Relaxed surfaces of MgHf2 (I4/mmm)

Miller indices refer to the conventional cell with roughly a = 3.1 Å, c = 14.5 Å. A slab's termination, or an adsorbate's site, needn't be the most stable one. Unless it was free, the lattice is the bulk crystal's, which may come from another functional.

A (001) slab (4 Hf and 2 Mg atoms), relaxed in r2SCAN with the first 2 atoms held:
6
Lattice="3.0593 0 0 0 3.0593 0 0 0 26.9632" pbc="T T F"
Mg 0 0 12.196
Hf 1.53 1.53 14.768
Hf 0 0 7.584
Hf 1.53 1.53 9.64
Hf 0 0 16.929
Mg 1.53 1.53 19.309
